Relaxed crystal structures

SnI2 (Pnma), relaxed in optB88-vdW:
{"group": "Pnma", "cell": {"a": 10.611, "b": 4.51, "c": 10.163}, "sites": [["Sn", "4c", 0.1814, 0.25, 0.0786], ["I", "4c", 0.0309, 0.25, 0.8272], ["I", "4c", 0.1605, 0.25, 0.444]]}
